Relaxed structures from a DFT study of an O vacancy near the interface of amorphous Al2O3 on amorphous InGaZnO4

They can include metastable forms and reference structures, such as a clean host or a free molecule. Learned potentials proposed many of the starting structures, and made any amorphous part.

A periodic cell (Al104Ga40In40O315Zn40), relaxed in HSE06:
539
Lattice="11 11 0 -11 11 0 0 0 25.6374" pbc="T T T"
O -3.401 9.482 0.219
O 7.599 9.47 0.197
O 0.27 9.926 0.238
O 0.279 20.893 0.178
Ga -2.684 3.765 0.297
Ga -2.721 14.739 0.334
In 2.581 3.951 0.49
In 2.591 14.963 0.51
O -5.309 7.193 0.594
O 5.688 7.183 0.587
Zn -4.101 11.227 0.673
Zn 6.985 11.243 0.704
Zn -7.423 11.539 0.689
Zn 3.572 11.551 0.687
O -2.007 5.343 1.042
In -1.575 20.069 1.037
Ga -5.302 5.317 1.07
In -0.029 6.139 1.144
In -7.419 7.533 1.077
In 3.576 7.524 1.056
O 1.398 7.724 1.098
In -1.581 9.089 1.078
Ga -5.317 16.307 1.069
O -2.028 16.319 1.067
O 1.395 18.7 1.094
O -5.132 14.228 1.168
O 5.867 14.239 1.172
In -0.047 17.129 1.163
O 3.833 5.403 1.26
O 3.846 16.41 1.284
O -1.906 2.693 1.596
Zn 0.001 2.869 1.606
O -7.663 9.785 1.565
O 3.346 9.812 1.575
O -7.926 13.215 1.625
O 3.075 13.218 1.636
O -1.922 13.671 1.625
O 0.39 0.936 1.694
Zn -0.016 13.889 1.663
Zn -9.542 9.644 1.802
Zn 1.471 9.646 1.839
O 0.392 11.961 1.758
O 0.937 4.46 2.146
O 0.934 15.479 2.178
O -5.281 11.298 2.253
O 5.813 11.306 2.318
O 8.785 10.593 2.418
O -1.344 7.525 2.509
O -2.191 10.558 2.527
O -1.325 18.53 2.501
Ga -5.206 13.096 2.559
Ga 5.804 13.128 2.573
O -4.607 5.584 2.846
O -4.623 16.567 2.838
Zn -2.559 5.803 2.901
Zn -2.561 16.799 2.935
O 4.298 7.703 3.05
O -6.679 7.707 3.08
Ga -0.622 11.29 3.13
Ga 10.354 11.291 3.058
In -6.709 9.89 3.446
Ga -8.144 13.024 3.425
Ga 2.84 13.026 3.438
Zn -2.144 2.872 3.507
O 0.41 9.707 3.487
In 4.264 9.878 3.47
Zn -2.159 13.825 3.546
O 0.397 20.725 3.46
O 1.076 6.702 3.639
O 1.083 17.721 3.702
O -3.853 13.004 3.807
O 7.166 13.074 3.808
Ga 1.36 4.865 3.934
Ga -0.247 7.947 3.944
O -6.393 13.669 3.878
O 4.592 13.682 3.882
Ga -0.241 18.974 3.945
Zn -5.991 15.675 3.982
Zn 4.993 15.708 3.974
Ga 1.348 15.874 3.978
In 7.362 10.931 4.112
O -8.092 11.345 4.099
O 2.897 11.348 4.12
O -1.7 4.573 4.23
Zn 2.882 7.113 4.244
In -3.551 10.912 4.236
O -1.694 15.532 4.246
O 1.636 3.002 4.332
In 6.015 7.334 4.27
In -4.955 7.364 4.319
O 1.614 14.001 4.343
Zn 2.908 18.119 4.285
O -0.888 1.468 4.444
O -4.947 9.426 4.391
O 6.028 9.391 4.393
O 3.217 5.182 4.542
O -0.912 12.439 4.531
O 3.204 16.176 4.582
O -3.089 17.903 4.946
Zn -9.388 10.181 5.002
Zn 1.605 10.166 5.031
O -3.092 6.94 5.061
O -8.018 8.844 5.129
O 2.979 8.823 5.109
O 8.755 10.082 5.437
Ga -5.288 13.398 5.509
Ga 5.673 13.426 5.513
O -4.817 15.2 5.519
O 6.143 15.229 5.528
Zn 0.123 2.97 5.647
O -2.219 10.087 5.626
O -0.334 8.091 5.728
Zn 0.11 13.928 5.66
O -0.361 19.137 5.741
O 0.854 4.913 5.841
In -2.742 5.023 5.939
O 6.535 11.889 5.921
O 0.839 15.907 5.889
In -2.756 16.017 5.932
O -4.362 11.92 6.011
O -5.966 6.847 6.119
O 5.073 6.833 6.11
In 2.778 4.059 6.353
In 9.765 11.548 6.441
In 2.776 15.062 6.406
In -2.367 19.248 6.511
O -6.884 13.333 6.553
O 4.117 13.345 6.611
Zn 0.295 6.524 6.721
In -2.283 8.236 6.658
O 0.869 10.74 6.744
O -10.175 10.757 6.7
In -1.205 11.517 6.665
Zn 0.272 17.548 6.717
In -7.125 8.318 6.944
In 3.87 8.279 6.923
O -1.271 2.602 7.012
Zn -8.292 11.946 7.078
Zn 2.716 11.93 7.104
O -1.268 13.598 7.083
O 1.481 2.556 7.161
O 1.488 13.548 7.185
O -6.815 10.419 7.309
O 4.139 10.384 7.302
Zn 5.622 16.363 7.332
O -1.629 17.342 7.335
O -1.58 6.259 7.373
Zn -5.369 16.393 7.371
O 1.777 7.66 7.594
In 6.329 10.829 7.65
O 1.73 18.697 7.614
O -3.578 4.41 7.756
O 7.035 8.83 7.753
O -3.965 8.854 7.835
In -4.604 10.862 7.75
O -3.57 15.457 7.777
Ga 0.836 9.266 7.884
Ga 0.802 20.308 7.871
O 3.973 4.512 8.003
O 8.411 11.424 8.098
O 3.972 15.497 8.079
O -2.555 11.431 8.351
O -0.874 8.908 8.466
In 8.063 13.537 8.466
In -2.934 13.59 8.504
Ga -6.636 13.726 8.505
O -4.956 12.923 8.619
Ga 4.371 13.691 8.596
O 6.049 12.882 8.677
O -0.873 20.084 8.655
In 0.23 3.02 8.781
In 0.248 14.037 8.794
Zn -2.448 5.466 8.987
O 4.185 8.315 9.033
Zn -2.468 16.579 8.97
O -6.799 8.354 9.059
O 3.294 12.144 9.129
O -7.733 12.218 9.093
O -5.118 6.08 9.223
Ga 3.856 10.206 9.191
Ga -7.158 10.259 9.168
O 5.912 6.11 9.279
O -9.05 9.793 9.312
O 1.943 9.741 9.362
O -0.06 12.108 9.53
O -0.089 1.141 9.619
O -1.59 3.755 9.619
Zn 2.231 7.589 9.572
In -4.702 8.08 9.599
In 6.287 8.154 9.586
O -1.535 14.89 9.618
Zn 2.222 18.638 9.594
O 5.669 10.367 9.808
O -5.437 10.503 9.945
In 9.34 10.881 9.917
O 1.677 3.892 9.982
Ga -1.052 7.887 10.013
Zn -9.387 11.514 10.138
Zn 1.633 11.501 10.142
O 1.628 14.892 10.077
Ga -1.015 18.923 10.15
O -2.707 7.016 10.188
Ga 4.606 16.268 10.239
O -2.697 18.108 10.208
In -1.672 11.146 10.329
Ga 4.681 5.293 10.352
O 0.453 6.921 10.389
O -6.465 14.413 10.369
O 4.44 14.41 10.425
O 0.468 17.926 10.403
Zn 6.125 12.218 10.565
O 8.07 12.437 10.593
Zn -5 12.513 10.569
O -3.042 12.746 10.643
O 3.193 6.427 10.78
O 3.163 17.395 10.753
Ga 2.855 2.998 11.152
O -1.272 9.307 11.24
Ga 2.803 13.998 11.268
O -1.236 20.381 11.326
In 1.212 5.328 11.557
In -1.813 14.098 11.618
In 1.186 16.331 11.61
In -1.8 2.799 11.655
O -8.836 12.404 11.725
O -7.719 9.305 11.785
O 2.076 12.395 11.768
O -5.578 5.938 11.937
Zn -3.497 6.181 11.912
Ga -6.799 7.506 11.942
O 3.374 9.357 11.883
Zn -3.52 17.379 11.925
O 5.414 5.941 12.02
Ga 4.214 7.535 11.984
O 5.89 8.481 12.009
O -5.168 8.553 12.025
Zn -6.072 10.355 11.961
O -0.058 3.686 12.163
O -5.859 12.23 12.277
O 5.25 12.215 12.269
O 0.01 14.504 12.348
O -2.867 4.454 12.401
Zn 5.009 10.325 12.4
O -2.905 15.647 12.414
O 2.838 4.237 12.483
O -1.04 11.917 12.479
O 2.775 15.226 12.629
O -0.855 1.147 12.872
Ga -1.17 8.685 12.978
Ga 0.753 12.255 13.045
Ga 0.974 1.279 13.108
O -2.736 7.657 13.146
Ga -1.201 19.921 13.108
Ga -8.715 9.108 13.338
Zn 4.398 15.891 13.343
O -2.704 18.752 13.253
Zn 4.272 4.994 13.434
O 0.586 8.167 13.396
Ga 2.27 9.124 13.353
O 0.393 16.633 13.54
O 3.284 18.35 13.496
O 0.547 19.279 13.484
O 3.303 7.353 13.558
O 0.662 5.522 13.679
Ga -4.291 8.483 13.72
Ga 5.936 13.034 13.721
Ga -5.239 13.121 13.7
O -3.37 13.247 13.693
Ga 6.685 8.441 13.787
Al 0.014 3.936 13.905
O 1.445 10.74 13.913
O 7.775 13.167 13.882
O -9.462 10.75 13.95
O 5.881 14.848 14.036
Al -3.313 15.102 14.021
Al -3.209 4.024 14.071
O 6.246 10.182 14.107
O -4.298 10.311 14.114
In -2.342 11.551 14.138
O -5.191 14.922 14.061
Al 0.074 14.975 14.114
O 1.037 2.593 14.375
O -1.432 9.763 14.446
O 0.668 13.317 14.508
O 9.492 9.904 14.616
Al 0.647 17.919 14.642
Al 0.679 6.904 14.656
In 9.309 12.036 14.827
O -1.632 14.83 14.806
O -1.495 3.83 14.856
O -3.496 5.55 15.039
O -7.847 9.243 15.105
O 3.038 9.247 15.146
O -3.521 16.535 15.135
O -5.219 7.66 15.181
Al -7.306 7.518 15.281
O 5.775 7.577 15.27
O 4.186 16.702 15.328
O 4.11 5.705 15.39
Al 3.618 7.519 15.368
O 5.32 12.438 15.411
O -5.686 12.46 15.405
O -0.787 7.182 15.577
Al -9.045 10.411 15.677
Al 1.866 10.488 15.65
Al 6.201 10.926 15.696
Al -4.765 10.975 15.705
O 2.032 17.782 15.683
O -0.766 18.172 15.672
Al -5.125 5.638 15.803
O 1.97 6.755 15.795
O 0.834 15.376 15.837
Al -5.19 16.661 15.827
O 3.072 3.389 15.885
O 3.103 14.366 15.877
Al -1.134 8.921 15.97
Al 2.538 16.066 16.016
Al -1.138 19.926 16.044
Al 1.406 2.506 16.14
Al -2.354 6.465 16.08
Al 1.369 13.622 16.144
Al -2.334 17.453 16.114
Al 2.479 5.04 16.156
O -3.102 11.381 16.204
O 7.84 11.27 16.257
O 0.719 4.248 16.419
O -2.76 8.251 16.366
O 0.421 9.68 16.418
O -8.75 11.969 16.351
O 2.07 12.031 16.432
Al 4.63 13.744 16.448
O -2.775 19.197 16.425
O 0.48 20.626 16.409
O -0.449 1.858 16.461
Al -6.43 13.735 16.477
Al -1.529 14.508 16.512
Al -1.124 3.563 16.689
O 5.543 9.739 16.807
O -5.431 9.771 16.762
O -5.301 15.093 16.829
O 5.774 15.085 16.806
Al -4.46 8.218 16.891
Al 6.521 8.204 16.93
O -0.411 13.322 17.019
O -2.055 5.111 17.21
O 8.1 13.767 17.248
O -4.299 6.399 17.319
O -6.953 7.683 17.287
O 3.979 7.673 17.311
O -2.052 16.058 17.296
O -3.004 13.83 17.362
O -4.314 17.334 17.427
Al -3.677 4.273 17.635
O -8.263 10.1 17.729
O 2.745 10.18 17.719
Al -3.813 15.38 17.704
Al -6.75 9.332 17.839
Al -3.062 12.128 17.802
Al 7.925 12.12 17.799
O 2.643 16.262 17.827
O 2.613 5.213 17.917
Al 4.203 9.32 17.862
O -6.706 12.875 17.967
O 4.297 12.912 17.96
O 1.549 2.519 18.132
Al 1.003 9.573 18.119
Al 1.004 20.518 18.118
Al -8.382 12.003 18.192
Al 2.66 12.046 18.195
O 1.592 13.704 18.228
Al 2.859 17.909 18.337
Al 2.768 6.879 18.368
O -0.696 3.476 18.548
Al 1.135 4.308 18.519
O 1.365 18.801 18.483
O 1.405 7.94 18.576
O -4.485 11.509 18.638
O -0.75 20.022 18.629
Al -0.098 1.77 18.706
O -4.248 8.498 18.683
O 6.738 8.502 18.711
O -0.745 9.115 18.677
O 6.495 11.53 18.665
Al -0.016 12.719 18.653
O -1.635 11.84 18.802
O 9.352 11.763 18.764
Al 1.471 15.377 18.766
O 0.025 16.407 18.834
O 0.121 5.751 18.871
O -10.121 11.158 18.857
O 0.927 11.22 18.87
Al -3.776 6.783 19.115
Al -1.521 5.041 19.221
Al -3.816 17.84 19.185
Al -0.25 18.336 19.23
O -3.52 4.736 19.329
O -2.045 6.832 19.314
Al -0.287 7.432 19.296
Al -1.686 16.132 19.343
O -2.046 17.859 19.349
O -3.519 15.742 19.406
Al -5.88 12.473 19.501
Al 5.134 12.499 19.505
O -6.416 9.333 19.629
O 4.559 9.353 19.644
Al -1.491 10.317 19.71
Al 9.511 10.257 19.671
Al -4.59 9.952 19.799
Al 6.384 9.972 19.809
O -7.658 11.822 19.922
O 3.339 11.889 19.939
O 3.482 6.759 19.983
O 3.477 17.755 19.989
O 1.849 4.261 20.317
O -5.03 6.385 20.319
O 5.954 6.385 20.367
O 0.426 13.004 20.428
O -5.013 13.799 20.446
O 0.45 1.87 20.495
O 8.01 10.145 20.502
O -2.986 10.174 20.517
O 6.003 13.8 20.462
O 1.963 15.317 20.471
Al -10.014 11.156 20.74
Al -6.096 7.769 20.753
Al 4.849 7.767 20.776
O -8.953 9.679 20.805
Al 0.997 11.241 20.754
Al -4.889 15.617 20.842
Al 6.195 15.624 20.789
O 2.043 9.777 20.862
O -5.394 11.34 20.879
O 5.586 11.348 20.897
O -1.226 15.597 20.946
O 0.21 18.301 20.926
O -1.219 4.724 20.951
Al 2.932 5.467 21.044
O 0.114 7.478 21.021
Al -7.256 10.39 20.967
Al 3.753 10.439 20.988
O -0.549 10.465 21.135
O -0.546 21.331 21.106
Al 3.043 16.54 21.192
Al 1.301 3.018 21.448
O -4.752 8.776 21.442
O 6.223 8.774 21.444
Al 1.338 13.994 21.526
O 4.358 4.553 21.626
O 4.444 15.577 21.668
Al 0.077 5.781 21.822
Al 1.659 8.191 21.786
Al -4.396 12.656 21.818
Al 6.623 12.661 21.828
Al 1.681 19.14 21.782
Al 0.13 16.713 21.875
O -7.338 8.305 21.992
O 3.623 8.335 22.002
Al -3.386 9.626 22.148
Al 7.603 9.617 22.14
O 1.849 6.306 22.156
O 8.279 13.35 22.242
O -3.789 4.87 22.299
O -2.742 13.344 22.252
O -3.823 15.856 22.313
O 1.893 17.307 22.273
Al -2.11 4.212 22.399
Al -2.154 15.182 22.422
O -9.957 11.382 22.544
O 1.027 11.576 22.528
O -8.322 13.446 22.486
O 2.738 13.48 22.518
O 0.464 3.997 22.625
O -7.122 10.931 22.744
O 0.482 14.995 22.663
O 3.882 10.956 22.777
Al -0.383 10.284 22.906
Al -6.871 14.351 22.912
Al 4.195 14.371 22.94
Al -0.385 21.215 22.889
O -1.918 9.09 22.989
O -3.993 11.113 23.004
O 7.011 11.106 22.998
O -1.225 16.934 23.034
O -1.937 20.055 22.983
O -1.198 5.95 23.091
O -5.396 13.395 23.108
O 5.638 13.384 23.139
O 0.745 19.79 23.244
O 0.787 8.916 23.277
Al -8.515 11.851 23.309
Al 2.5 11.883 23.337
O -5.95 6.477 23.514
O 5.033 6.484 23.496
Al -6.828 7.943 23.633
Al 4.156 7.95 23.626
Al -4.41 5.776 23.703
Al -5.638 10.853 23.722
Al 5.376 10.861 23.746
Al -4.44 16.772 23.715
Al -1.704 7.473 23.764
Al -1.717 18.445 23.757
Al -2.298 12.726 23.873
Al 8.724 12.735 23.861
O -1.669 3.549 24.18
O -3.407 7.182 24.175
O -5.605 9.148 24.229
O 5.387 9.146 24.227
O -0.994 11.547 24.178
O 10.007 11.529 24.153
O -1.68 14.544 24.186
O -3.416 18.158 24.178
Al 0.116 3.932 24.318
Al 0.1 14.912 24.358
O 2.838 8.067 24.746
O -6.94 14.48 24.668
O 4.085 14.483 24.694
O 2.848 19.063 24.745
Al 1.05 8.419 25.013
O -8.831 11.54 24.965
O 2.149 11.542 24.979
Al 5.74 13.648 25.039
Al -5.284 13.661 25.015
Al 1.053 19.364 24.995
O -4.302 4.623 25.084
O -4.327 15.61 25.081
O 1.011 5.134 25.203
O -0.716 7.685 25.216
Al -4.419 8.238 25.189
Al 6.573 8.232 25.181
O -5.802 11.83 25.192
O 5.218 11.823 25.232
O -3.494 12.971 25.171
O 7.528 12.964 25.171
O 0.999 16.127 25.218
O -0.727 18.637 25.21
O 0.58 2.559 25.306
O 0.567 13.562 25.357
Al 0.455 0.733 25.477
Al 0.449 11.748 25.536
